Relaxed point defects in SrNdSbS4 (Pnma)

Each is one defect in a periodic cell, named by the atoms that it adds and removes. Nearby atoms may have rearranged, and its site needn't be the most stable one. Unless it was free, the lattice is the bulk crystal's, which may come from another functional.

One interstitial Nd atom (Nd13S48Sb12Sr12, charge +2, atomic moments summing to 0.5 μB), loosely relaxed in r2SCAN+rVV10:
85
Lattice="11.5838 0 0 0 12.2156 0 0 0 14.5269" pbc="T T T"
S 9.528 0.985 0.011
S 9.528 5.124 0.011
S 2.068 3.056 0.12
S 2.155 7.032 0.193
S 2.161 11.293 0.194
Nd 0.511 9.165 0.384
S 5.242 7.128 1.342
S 5.244 11.191 1.341
S 5.158 3.053 1.358
Nd 7.134 9.158 1.385
Nd 7.052 1.044 1.456
Nd 7.052 5.061 1.458
Sb 10.736 3.056 1.563
Sb 10.648 6.744 1.719
Sb 10.648 11.585 1.723
Sr 3.157 1.018 2.249
Sr 3.152 5.086 2.248
Sr 3.419 9.159 2.47
S 8.605 3.053 2.873
S 8.562 7.086 2.927
S 8.56 11.235 2.924
S 0.102 1.131 3.083
S 0.099 4.98 3.082
S 0.236 9.165 3.12
S 5.908 1.043 4.233
S 5.908 5.068 4.235
S 5.957 9.164 4.234
S 2.797 3.053 4.453
S 2.832 7.09 4.482
S 2.832 11.232 4.481
Sr 8.91 9.16 5.138
Sr 8.85 1.037 5.169
Sr 8.85 5.065 5.17
Sb 5.027 3.049 5.671
Sb 5.03 7.099 5.723
Sb 5.028 11.215 5.724
Nd 1.327 9.162 5.846
Nd 1.328 1.028 5.911
S 10.969 3.054 5.917
Nd 1.328 5.078 5.91
S 10.989 7.105 5.918
S 10.987 11.22 5.918
S 7.815 3.045 7.179
S 7.82 7.138 7.19
S 7.821 11.174 7.192
S 3.815 9.167 7.339
S 3.799 1.014 7.358
S 3.798 5.105 7.357
S 0.654 1.057 8.596
Nd 10.294 3.053 8.646
S 0.654 5.047 8.595
Nd 10.291 7.086 8.649
S 0.633 9.16 8.595
Nd 10.293 11.234 8.651
Sb 6.581 1.03 8.863
Sb 6.579 5.08 8.863
Sb 6.618 9.163 8.873
Sr 2.75 3.055 9.429
Sr 2.778 7.096 9.379
Sr 2.779 11.23 9.379
S 8.775 1.046 10.079
S 8.774 5.061 10.077
S 8.841 9.16 10.1
S 5.703 3.051 10.336
S 5.72 7.095 10.33
S 5.721 11.22 10.33
S 11.374 6.751 11.375
S 11.375 11.566 11.381
S 3.064 9.161 11.533
S 11.448 3.05 11.551
S 2.998 1.035 11.689
S 2.999 5.073 11.691
Sb 0.571 9.155 11.845
Sr 8.412 3.055 12.258
Sr 8.426 7.119 12.274
Sr 8.429 11.206 12.274
Sb 0.843 1.118 12.955
Sb 0.843 4.983 12.954
Nd 4.491 3.054 13.134
Nd 4.496 7.121 13.116
Nd 4.498 11.207 13.114
S 6.431 1.029 13.223
S 6.43 5.08 13.225
S 6.372 9.162 13.174
S 9.451 9.162 14.308

One interstitial Sb atom (Nd12S48Sb13Sr12, charge +5), loosely relaxed in r2SCAN+rVV10:
85
Lattice="11.5838 0 0 0 12.2156 0 0 0 14.5269" pbc="T T T"
S 1.936 3.082 0.031
S 1.956 7.052 0.044
S 1.984 11.203 0.123
Nd 7.147 1.064 1.324
S 5.132 3.046 1.314
Nd 7.064 5.085 1.347
S 5.14 7.13 1.324
Nd 7.145 9.111 1.331
Sb 10.764 7.076 1.547
Sb 10.767 3.093 1.559
S 5.146 11.198 1.629
Sb 10.795 11.192 1.557
Sr 2.903 1.115 2.04
Sr 2.898 9.057 2.033
Sr 3.04 5.085 2.129
S 8.553 3.071 2.789
S 8.558 7.095 2.787
S 8.569 11.197 2.754
S 0.053 1.03 3.04
S 0.082 5.086 3.036
S 0.061 9.164 3.037
S 6.068 1.216 4.114
S 6.053 8.974 4.127
S 2.717 11.191 4.209
S 5.89 5.088 4.251
Sb 5.147 11.202 4.315
S 2.81 3.044 4.417
S 2.808 7.125 4.411
Sr 8.991 1.025 4.951
Sr 8.953 5.085 4.982
Sr 8.984 9.147 4.951
Sb 4.931 3.218 5.699
Sb 4.927 6.965 5.697
Nd 1.258 1.021 5.803
Nd 1.279 5.088 5.807
Nd 1.258 9.151 5.796
S 10.966 3.059 5.911
S 10.966 7.118 5.903
S 10.951 11.194 5.906
S 7.838 11.198 6.948
S 7.885 3.104 7.198
S 7.886 7.034 7.183
S 3.797 5.09 7.275
Sb 5.24 11.19 7.261
S 3.708 0.924 7.405
S 3.701 9.235 7.397
S 0.615 1.015 8.547
S 0.612 9.151 8.539
S 0.701 5.087 8.567
Nd 10.255 11.191 8.644
Nd 10.348 3.075 8.672
Nd 10.34 7.093 8.665
Sb 6.733 1.415 8.835
Sb 6.704 5.091 8.838
Sb 6.721 8.766 8.833
Sr 2.658 3.034 9.537
Sr 2.652 7.147 9.539
Sr 2.451 11.191 9.619
S 5.499 11.161 9.771
S 8.8 1.037 10.104
S 8.832 5.087 10.123
S 8.794 9.137 10.093
S 5.711 3.12 10.319
S 5.71 7.056 10.316
S 11.496 3.035 11.43
S 11.493 7.151 11.433
S 11.439 11.181 11.424
S 2.991 1.009 11.713
S 3.011 5.091 11.688
S 2.987 9.168 11.721
Sr 8.51 3.06 12.354
Sr 8.505 7.124 12.351
Sr 8.537 11.196 12.382
Sb 0.747 1.071 12.902
Sb 0.787 5.107 12.904
Sb 0.73 9.152 12.885
S 6.348 0.928 13.136
Nd 4.478 3.053 13.132
Nd 4.473 7.125 13.139
S 6.345 9.252 13.144
S 6.41 5.092 13.162
Nd 4.352 11.201 13.191
S 9.587 1.053 14.388
S 9.579 5.101 14.429
S 9.581 9.134 14.394

One interstitial Sb atom (Nd12S48Sb13Sr12, charge +3), loosely relaxed in r2SCAN+rVV10:
85
Lattice="11.5838 0 0 0 12.2156 0 0 0 14.5269" pbc="T T T"
S 1.974 3.065 0.047
S 1.985 7.111 0.029
S 1.983 11.193 0.023
Nd 7.103 1.022 1.301
S 5.149 3.063 1.319
Nd 7.077 5.088 1.342
S 5.153 7.115 1.306
Nd 7.101 9.156 1.284
S 5.154 11.198 1.301
Sb 10.787 11.218 1.541
Sb 10.781 3.069 1.562
Sb 10.768 7.137 1.552
Sr 3.009 1.048 2.034
Sr 3.007 9.124 2.02
Sr 3.041 5.084 2.101
S 8.573 11.196 2.745
S 8.557 3.053 2.775
S 8.553 7.12 2.778
S 0.084 1.031 3.02
S 0.072 5.083 3.021
S 0.081 9.148 3.018
S 5.942 1.072 4.023
S 5.944 9.094 4.018
S 5.888 5.07 4.221
S 2.725 11.182 4.201
S 2.787 3.037 4.37
S 2.775 7.117 4.357
Sb 5.067 11.191 4.848
Sr 8.945 1.01 4.947
Sr 8.949 9.172 4.933
Sr 8.925 5.059 4.954
Sb 4.895 6.997 5.642
Sb 4.916 3.147 5.663
Nd 1.283 1.016 5.81
Nd 1.262 5.074 5.766
Nd 1.244 9.137 5.792
S 10.95 3.042 5.885
S 10.91 7.102 5.905
S 10.989 11.2 5.856
S 7.937 11.189 6.957
S 7.847 3.133 7.18
S 3.796 5.074 7.212
S 7.82 7.215 7.241
S 3.699 0.989 7.388
S 3.645 9.057 7.359
Sb 5.351 11.059 7.643
S 0.575 1.02 8.544
S 0.683 5.083 8.527
S 0.578 9.171 8.543
Nd 10.313 3.076 8.638
Nd 10.253 11.201 8.606
Nd 10.344 7.101 8.674
Sb 6.701 4.974 8.753
Sb 6.731 8.719 8.951
Sb 6.623 1.222 9.07
Sr 2.638 3.036 9.486
Sr 2.637 7.143 9.499
Sr 2.466 11.229 9.618
S 8.827 1.061 10.13
S 8.804 5.08 10.083
S 8.831 9.122 10.133
S 5.681 3.135 10.316
S 5.678 6.993 10.302
S 5.667 11.4 10.391
S 11.492 3.074 11.417
S 11.5 7.12 11.421
S 11.453 11.208 11.416
S 2.971 1.065 11.701
S 3.01 5.099 11.663
S 3.003 9.165 11.669
Sr 8.498 11.211 12.338
Sr 8.549 3.078 12.381
Sr 8.541 7.103 12.375
Sb 0.758 1.076 12.907
Sb 0.789 5.116 12.885
Sb 0.782 9.193 12.894
S 6.4 1.058 13.132
Nd 4.47 3.081 13.142
S 6.413 5.098 13.147
Nd 4.481 7.135 13.121
S 6.403 9.17 13.095
Nd 4.469 11.222 13.096
S 9.578 1 14.39
S 9.567 5.091 14.419
S 9.59 9.158 14.382

One interstitial Sb atom (Nd12S48Sb13Sr12, charge +4, atomic moments summing to 0.7 μB), loosely relaxed in r2SCAN+rVV10:
85
Lattice="11.5838 0 0 0 12.2156 0 0 0 14.5269" pbc="T T T"
S 1.971 3.087 0.022
S 1.979 7.063 0.035
S 1.992 11.198 0.123
Nd 7.139 1.068 1.336
S 5.141 3.059 1.295
Nd 7.074 5.084 1.339
S 5.146 7.117 1.3
Nd 7.137 9.108 1.341
Sb 10.775 3.092 1.545
Sb 10.774 7.076 1.541
S 5.156 11.197 1.606
Sb 10.789 11.192 1.572
Sr 2.924 1.107 2.054
Sr 3.051 5.085 2.126
Sr 2.921 9.066 2.051
S 8.58 3.082 2.775
S 8.58 7.089 2.776
S 8.557 11.196 2.773
S 0.055 1.029 3.032
S 0.095 5.086 3.025
S 0.058 9.156 3.03
S 6.059 1.322 4.104
S 6.05 8.867 4.113
S 2.734 11.194 4.228
S 5.894 5.086 4.256
Sb 5.199 11.201 4.324
S 2.803 3.053 4.408
S 2.803 7.118 4.406
Sr 8.978 1.029 4.962
Sr 8.956 5.086 4.978
Sr 8.973 9.144 4.964
Sb 4.936 3.198 5.689
Sb 4.933 6.982 5.69
Nd 1.263 1.021 5.804
Nd 1.279 5.087 5.815
Nd 1.262 9.154 5.799
S 10.962 3.059 5.909
S 10.963 7.117 5.905
S 10.975 11.196 5.881
S 7.901 11.2 6.982
S 7.878 3.103 7.197
S 7.88 7.045 7.189
S 3.76 5.091 7.296
Sb 5.229 11.187 7.302
S 3.682 0.946 7.422
S 3.674 9.208 7.416
S 0.595 1.017 8.547
S 0.591 9.152 8.543
S 0.675 5.088 8.579
Nd 10.258 11.193 8.63
Nd 10.336 3.075 8.671
Nd 10.33 7.095 8.667
Sb 6.728 1.387 8.835
Sb 6.683 5.09 8.828
Sb 6.719 8.794 8.837
Sr 2.654 3.036 9.514
Sr 2.649 7.144 9.517
Sr 2.441 11.193 9.616
S 5.5 11.169 9.844
S 8.796 1.033 10.109
S 8.814 5.087 10.118
S 8.792 9.142 10.102
S 5.706 3.11 10.311
S 5.706 7.064 10.308
S 11.49 3.036 11.44
S 11.487 7.148 11.441
S 11.438 11.186 11.435
S 2.984 1.009 11.707
S 3.012 5.089 11.671
S 2.981 9.169 11.714
Sr 8.503 7.123 12.348
Sr 8.506 3.058 12.351
Sr 8.531 11.196 12.386
Sb 0.747 1.064 12.903
Sb 0.799 5.103 12.905
Sb 0.737 9.145 12.893
S 6.347 0.931 13.138
Nd 4.478 3.052 13.118
S 6.41 5.092 13.147
Nd 4.472 7.125 13.123
S 6.344 9.246 13.145
Nd 4.36 11.2 13.185
S 9.569 1.048 14.387
S 9.574 5.096 14.409
S 9.566 9.134 14.392

One interstitial Sb atom (Nd12S48Sb13Sr12, charge +2, atomic moments summing to 0.6 μB), loosely relaxed in r2SCAN+rVV10:
85
Lattice="11.5838 0 0 0 12.2156 0 0 0 14.5269" pbc="T T T"
S 1.99 3.07 0.03
S 1.995 7.1 0.018
S 1.982 11.189 0.048
S 5.139 3.085 1.304
Nd 7.08 5.091 1.331
S 5.14 7.099 1.288
Nd 7.106 1.064 1.362
Nd 7.104 9.118 1.352
S 5.156 11.202 1.412
Sb 10.795 3.099 1.546
Sb 10.785 7.112 1.536
Sb 10.76 11.214 1.545
Sr 2.967 1.072 2.043
Sr 2.966 9.1 2.034
Sr 3.05 5.086 2.115
S 8.6 3.091 2.769
S 8.595 7.09 2.768
S 8.545 11.198 2.79
S 0.07 1.047 3.008
S 0.103 5.09 3.01
S 0.07 9.128 3.01
S 6.041 1.362 4.128
S 6.024 8.812 4.116
S 5.896 5.082 4.245
S 2.763 11.185 4.214
S 2.803 3.057 4.384
S 2.787 7.103 4.376
Sb 5.234 11.187 4.442
Sr 8.96 1.03 4.982
Sr 8.912 5.076 5.004
Sr 8.961 9.143 4.97
Sb 4.964 3.158 5.672
Sb 4.926 6.993 5.672
Nd 1.285 1.02 5.786
Nd 1.278 5.078 5.808
Nd 1.267 9.14 5.778
S 11.02 11.195 5.835
S 10.955 3.051 5.89
S 10.93 7.105 5.909
S 7.981 11.18 6.949
S 7.827 3.168 7.177
Sb 5.251 11.156 7.233
S 3.715 5.093 7.314
S 7.795 7.17 7.252
S 3.651 9.138 7.348
S 3.664 0.983 7.366
S 0.583 1.02 8.538
S 0.592 9.156 8.538
Nd 10.283 3.065 8.639
S 0.626 5.081 8.563
Nd 10.276 11.192 8.596
Nd 10.306 7.108 8.668
Sb 6.68 4.987 8.767
Sb 6.671 8.883 8.946
Sb 6.573 1.054 9.119
Sr 2.639 3.047 9.468
Sr 2.657 7.134 9.468
Sr 2.536 11.21 9.571
S 8.821 1.024 10.132
S 8.791 5.075 10.1
S 8.821 9.146 10.123
S 5.678 3.055 10.325
S 5.684 7.087 10.316
S 5.69 11.274 10.444
S 11.476 3.057 11.425
S 11.479 7.128 11.429
S 11.462 11.203 11.418
S 2.972 1.042 11.691
S 2.995 5.097 11.651
S 2.991 9.173 11.679
Sr 8.502 7.121 12.348
Sr 8.474 11.202 12.347
Sr 8.515 3.059 12.361
Sb 0.757 1.061 12.895
Sb 0.776 5.117 12.878
Sb 0.773 9.188 12.89
Nd 4.47 3.075 13.12
S 6.408 5.095 13.132
Nd 4.477 7.131 13.101
Nd 4.466 11.223 13.125
S 6.39 1.041 13.194
S 6.384 9.179 13.174
S 9.556 0.991 14.413
S 9.553 5.09 14.384
S 9.56 9.169 14.404

S in place of one Sr atom (Nd12S49Sb12Sr11, charge -2), loosely relaxed in r2SCAN+rVV10:
84
Lattice="11.5838 0 0 0 12.2156 0 0 0 14.5269" pbc="T T T"
S 9.446 0.984 0.023
S 2.056 7.241 0.126
S 2.082 3.479 0.192
S 2.677 1.499 0.501
S 5.193 7.143 1.346
S 5.145 11.134 1.335
S 5.285 3.189 1.384
Nd 7.159 5.143 1.371
Nd 7.094 9.164 1.395
Nd 6.937 1.024 1.483
Sb 10.835 7.137 1.626
Sb 10.784 3.008 1.676
Sb 10.728 11.273 1.678
Sr 3.089 9.227 2.22
Sr 3.243 5.092 2.343
S 8.586 3.088 2.857
S 8.627 7.146 2.867
S 8.544 11.178 2.885
S 0.119 5.077 3.08
S 0.109 9.172 3.086
S 11.508 1.027 3.182
S 5.987 1.016 4.332
S 5.933 5.125 4.254
S 5.935 9.153 4.255
S 2.824 3.042 4.437
S 2.823 11.199 4.446
S 2.823 7.155 4.46
Sr 8.934 1.018 5.097
Sr 8.915 5.09 5.086
Sr 8.908 9.159 5.105
Sb 4.969 3.03 5.687
Sb 5.037 7.128 5.694
Sb 4.979 11.21 5.673
Nd 1.357 1.014 5.8
Nd 1.34 5.074 5.861
S 10.987 7.125 5.931
Nd 1.342 9.178 5.886
S 10.986 3.06 5.951
S 10.989 11.186 5.961
S 7.864 3.046 7.212
S 7.818 7.108 7.173
S 7.875 11.179 7.221
S 3.769 1.035 7.365
S 3.756 5.103 7.396
S 3.76 9.15 7.419
S 0.629 1.007 8.573
S 0.618 5.078 8.579
S 0.602 9.128 8.623
Nd 10.295 3.048 8.702
Nd 10.258 7.095 8.656
Nd 10.3 11.187 8.709
Sb 6.608 1.01 8.87
Sb 6.566 5.049 8.865
Sb 6.581 9.167 8.88
Sr 2.703 7.103 9.441
Sr 2.689 11.175 9.44
Sr 2.682 3.047 9.453
S 8.785 1.009 10.144
S 8.746 5.068 10.11
S 8.782 9.146 10.124
S 5.661 3.017 10.322
S 5.68 7.114 10.307
S 5.67 11.197 10.314
S 11.394 6.979 11.365
S 11.44 3.06 11.467
S 11.473 11.153 11.497
S 2.964 0.98 11.638
S 3.012 9.132 11.643
S 2.99 5.076 11.653
Sr 8.469 7.115 12.344
Sr 8.5 3.043 12.396
Sr 8.516 11.188 12.397
Sb 0.674 5.069 12.731
Sb 0.835 9.084 12.943
Sb 0.937 0.768 13.106
Nd 4.462 7.12 13.133
S 6.404 1.008 13.208
Nd 4.451 3.015 13.204
S 6.395 5.092 13.165
S 6.398 9.163 13.171
Nd 4.476 11.223 13.156
S 9.582 5.105 14.412
S 1.9 10.899 14.44
S 9.564 9.152 14.454

S in place of one Sr atom (Nd12S49Sb12Sr11, charge -4), loosely relaxed in r2SCAN+rVV10:
84
Lattice="11.5838 0 0 0 12.2156 0 0 0 14.5269" pbc="T T T"
S 9.444 1.027 0.082
S 2.049 7.123 0.194
S 3.364 1.019 0.424
S 5.279 3.25 1.43
Nd 7.164 5.157 1.381
S 5.199 7.125 1.368
Nd 7.165 9.091 1.378
S 5.281 11 1.431
Nd 6.895 1.017 1.496
Sb 10.742 2.983 1.64
Sb 10.912 7.12 1.618
Sb 10.747 11.257 1.646
Sr 3.095 5.06 2.193
Sr 3.098 9.188 2.194
S 8.555 3.08 2.884
S 8.67 7.124 2.878
S 8.557 11.168 2.882
S 11.574 1.016 3.137
S 0.12 5.094 3.08
S 0.119 9.164 3.079
S 5.954 5.134 4.296
S 5.951 9.123 4.294
S 5.982 1.023 4.356
S 2.828 3.055 4.429
S 2.831 7.128 4.442
S 2.827 11.2 4.425
Sr 8.944 1.016 5.085
Sr 8.916 5.086 5.094
Sr 8.914 9.16 5.095
Sb 4.961 3.052 5.696
Sb 5.041 7.13 5.699
Sb 4.954 11.208 5.7
Nd 1.356 1.019 5.791
Nd 1.34 5.08 5.849
Nd 1.339 9.176 5.85
S 10.989 3.057 5.945
S 10.986 7.128 5.906
S 10.989 11.198 5.946
S 7.787 7.117 7.14
S 7.875 3.046 7.206
S 7.875 11.19 7.208
S 3.745 1.018 7.367
S 3.714 5.085 7.418
S 3.714 9.179 7.416
S 0.591 9.161 8.55
S 0.613 1.018 8.561
S 0.59 5.089 8.55
Nd 10.227 7.126 8.634
Nd 10.292 3.061 8.727
Nd 10.293 11.187 8.728
Sb 6.589 1.027 8.877
Sb 6.534 5.066 8.864
Sb 6.536 9.203 8.863
Sr 2.627 3.068 9.502
Sr 2.618 7.127 9.479
Sr 2.625 11.188 9.506
S 8.77 1.018 10.142
S 8.714 5.078 10.092
S 8.714 9.172 10.097
S 5.639 3.03 10.31
S 5.644 7.123 10.284
S 5.639 11.217 10.31
S 11.31 7.125 11.181
S 11.439 3.075 11.489
S 11.437 11.174 11.49
S 2.989 1.021 11.646
S 2.987 5.107 11.653
S 2.993 9.142 11.65
Sr 8.486 7.124 12.309
Sr 8.529 3.051 12.407
Sr 8.531 11.202 12.408
Sb 0.667 5.095 12.782
Sb 0.676 9.159 12.786
S 6.462 1.018 13.209
S 6.403 5.112 13.174
Nd 4.431 7.126 13.155
S 6.405 9.14 13.172
Nd 4.431 3.004 13.252
Nd 4.43 11.248 13.252
Sb 1.341 1.02 13.564
S 9.591 5.081 14.42
S 9.593 9.172 14.416
S 1.806 3.549 14.479
S 1.816 10.697 14.483

S in place of one Sr atom (Nd12S49Sb12Sr11, charge -3, atomic moments summing to 0.7 μB), relaxed in r2SCAN+rVV10:
84
Lattice="11.5838 0 0 0 12.2156 0 0 0 14.5269" pbc="T T T"
S 9.445 1.023 0.072
S 2.032 7.125 0.152
S 3.109 0.987 0.47
S 5.228 3.195 1.401
Nd 7.134 5.127 1.388
S 5.187 7.122 1.358
Nd 7.144 9.107 1.381
S 5.246 11.04 1.401
Nd 6.912 1.015 1.501
Sb 10.88 7.121 1.62
Sb 10.737 2.982 1.653
Sb 10.743 11.264 1.661
Sr 3.09 5.058 2.201
Sr 3.097 9.189 2.199
S 8.559 3.076 2.884
S 8.646 7.12 2.868
S 8.56 11.167 2.879
S 0.114 5.09 3.082
S 0.115 9.164 3.079
S 11.533 1.015 3.16
S 5.986 1.021 4.345
S 5.945 5.125 4.274
S 5.943 9.129 4.273
S 2.821 3.059 4.431
S 2.832 7.127 4.438
S 2.823 11.197 4.423
Sr 8.937 1.014 5.102
Sr 8.913 5.09 5.097
Sr 8.911 9.156 5.093
Sb 4.961 3.046 5.685
Sb 5.041 7.129 5.682
Sb 4.955 11.209 5.688
Nd 1.358 1.017 5.792
Nd 1.342 5.086 5.862
S 10.982 7.129 5.927
Nd 1.342 9.173 5.857
S 10.992 3.065 5.957
S 10.988 11.191 5.955
S 7.876 3.051 7.216
S 7.807 7.119 7.164
S 7.873 11.183 7.217
S 3.757 1.02 7.361
S 3.736 5.088 7.414
S 3.734 9.174 7.408
S 0.624 1.02 8.568
S 0.598 5.098 8.586
S 0.6 9.16 8.576
Nd 10.296 3.056 8.726
Nd 10.244 7.129 8.661
Nd 10.297 11.198 8.724
Sb 6.604 1.029 8.875
Sb 6.557 5.076 8.874
Sb 6.554 9.2 8.87
Sr 2.657 3.068 9.476
Sr 2.665 7.129 9.455
Sr 2.656 11.191 9.473
S 8.744 5.081 10.115
S 8.738 9.175 10.11
S 8.779 1.02 10.151
S 5.655 3.032 10.317
S 5.66 7.123 10.299
S 5.652 11.22 10.314
S 11.362 7.154 11.295
S 11.454 3.069 11.502
S 11.453 11.183 11.497
S 2.984 1.02 11.635
S 3 5.104 11.643
S 3.001 9.149 11.638
Sr 8.475 7.126 12.331
Sr 8.523 3.052 12.409
Sr 8.527 11.199 12.408
Sb 0.723 5.08 12.804
Sb 0.723 9.178 12.791
Nd 4.436 7.125 13.148
S 6.443 1.016 13.216
Nd 4.442 2.994 13.222
S 6.39 5.096 13.177
S 6.396 9.15 13.173
Nd 4.448 11.25 13.218
Sb 1.191 1.037 13.396
S 9.577 5.084 14.429
S 9.587 9.162 14.415
S 1.879 3.493 14.467
S 1.89 10.766 14.468

S in place of one Nd atom (Nd11S49Sb12Sr12, charge +1), loosely relaxed in r2SCAN+rVV10:
84
Lattice="11.5838 0 0 0 12.2156 0 0 0 14.5269" pbc="T T T"
S 1.996 7.123 0.037
S 2.013 3.069 0.071
S 2.011 11.188 0.075
S 5.142 3.055 1.326
S 5.133 7.123 1.298
S 5.142 11.191 1.328
Nd 7.059 1.012 1.395
Nd 7.058 5.081 1.371
Nd 7.06 9.167 1.371
Sb 10.704 7.114 1.537
Sb 10.793 2.98 1.628
Sb 10.797 11.251 1.63
Sr 3.039 5.069 2.175
Sr 3.039 9.182 2.176
Sr 3.07 1.016 2.296
S 8.57 3.037 2.835
S 8.537 7.123 2.79
S 8.574 11.208 2.839
S 0.073 1.016 3.03
S 0.036 4.966 3.149
S 0.037 9.29 3.155
S 5.854 1.021 4.19
S 5.921 5.106 4.183
S 5.923 9.145 4.183
S 2.81 3.065 4.448
S 2.781 7.129 4.41
S 2.81 11.187 4.448
Sr 8.89 5.16 4.958
Sr 8.887 9.084 4.96
Sr 8.732 1.017 5.092
Sb 4.965 3.082 5.625
Sb 5.002 7.126 5.607
Sb 4.967 11.172 5.622
Nd 1.374 5.056 5.824
Nd 1.371 9.206 5.827
S 10.997 7.129 5.912
S 11.157 2.633 6.073
S 11.159 11.63 6.074
S 0.851 1.025 6.45
S 8.062 10.999 7.049
S 8.052 3.266 7.067
S 7.812 7.11 7.187
S 3.782 5.13 7.328
S 3.778 9.127 7.328
S 3.993 1.018 7.568
S 0.603 5.04 8.541
S 0.603 9.216 8.539
S 0.73 1.019 8.575
Nd 10.312 7.131 8.65
Sb 6.388 1.01 8.834
Nd 10.212 3.07 8.812
Sb 6.649 5.133 8.758
Sb 6.625 9.108 8.786
Nd 10.205 11.18 8.804
Sr 2.818 3.109 9.408
Sr 2.678 7.13 9.42
Sr 2.808 11.148 9.413
S 8.815 1.015 10.131
S 8.779 5.131 10.109
S 8.772 9.127 10.115
S 5.671 7.135 10.231
S 5.72 2.987 10.274
S 5.715 11.243 10.28
S 11.497 7.128 11.43
S 11.49 3.022 11.461
S 11.491 11.226 11.46
S 2.954 1.018 11.659
S 3.004 5.094 11.657
S 3 9.163 11.661
Sr 8.495 7.128 12.348
Sr 8.492 3.039 12.355
Sr 8.495 11.215 12.363
Sb 0.816 5.099 12.908
Sb 0.808 9.155 12.906
Sb 0.789 1.018 12.959
Nd 4.462 3.037 13.115
S 6.398 5.073 13.148
Nd 4.486 7.13 13.085
S 6.398 9.182 13.149
Nd 4.46 11.217 13.121
S 6.386 1.018 13.178
S 9.503 1.024 14.424
S 9.562 5.224 14.455
S 9.563 9.033 14.456

S in place of one Nd atom (Nd11S49Sb12Sr12, charge -1), loosely relaxed in r2SCAN+rVV10:
84
Lattice="11.5838 0 0 0 12.2156 0 0 0 14.5269" pbc="T T T"
S 2.03 3.052 0.067
S 2.02 7.068 0.053
S 2.027 11.209 0.084
S 5.166 3.063 1.316
S 5.154 7.143 1.303
S 5.156 11.195 1.326
Nd 7.068 1.018 1.4
Nd 7.082 5.108 1.371
Nd 7.087 9.174 1.387
Sb 10.789 2.999 1.592
Sb 10.754 7.123 1.565
Sb 10.802 11.273 1.607
Sr 3.089 5.087 2.208
Sr 3.051 9.167 2.176
Sr 3.065 1.033 2.293
S 8.567 3.076 2.792
S 8.583 7.131 2.82
S 8.599 11.22 2.843
S 0.06 1.041 3.028
S 0.09 5.075 3.021
S 0.078 9.26 3.091
S 5.919 1.008 4.192
S 5.933 5.144 4.172
S 5.957 9.15 4.197
S 2.761 3.073 4.4
S 2.779 7.15 4.432
S 2.842 11.173 4.391
Sr 8.911 9.131 5.032
Sr 8.937 1.11 5.054
Sr 8.914 5.098 5.058
Sb 4.89 3.088 5.621
Sb 5.01 7.117 5.6
Sb 5.014 11.219 5.598
Nd 1.263 5.003 5.841
S 11.014 7.19 5.92
Nd 1.373 9.269 5.901
S 10.891 3.096 5.972
S 11.105 11.493 6.064
S 1.344 0.197 6.67
S 7.98 11.154 7.061
S 7.739 3.084 7.212
S 7.839 7.054 7.167
S 3.772 5.066 7.328
S 3.795 9.122 7.379
S 4.026 1.093 7.502
S 0.697 0.969 8.573
Nd 10.233 3.084 8.626
S 0.623 5.088 8.61
Nd 10.295 7.131 8.648
S 0.603 9.191 8.626
Sb 6.508 1.087 8.803
Sb 6.605 5.105 8.783
Nd 10.204 11.176 8.763
Sb 6.54 9.172 8.858
Sr 2.777 11.173 9.348
Sr 2.75 3.072 9.394
Sr 2.688 7.13 9.415
S 8.843 1.035 10.109
S 8.781 5.104 10.083
S 8.755 9.137 10.109
S 5.697 3.022 10.299
S 5.647 7.177 10.274
S 5.685 11.175 10.304
S 11.509 3.004 11.401
S 11.463 7.131 11.472
S 11.429 11.188 11.521
S 2.967 1.002 11.657
S 3 5.087 11.652
S 2.957 9.168 11.675
Sr 8.497 3.051 12.313
Sr 8.473 7.133 12.336
Sr 8.459 11.208 12.344
Sb 0.794 1.018 12.934
Sb 0.81 5.082 12.898
Sb 0.764 9.162 12.927
Nd 4.464 3.04 13.108
S 6.388 5.082 13.148
Nd 4.471 7.132 13.091
Nd 4.457 11.2 13.112
S 6.383 1.017 13.173
S 6.379 9.17 13.174
S 9.498 1.047 14.407
S 9.54 5.192 14.414
S 9.511 9.122 14.41
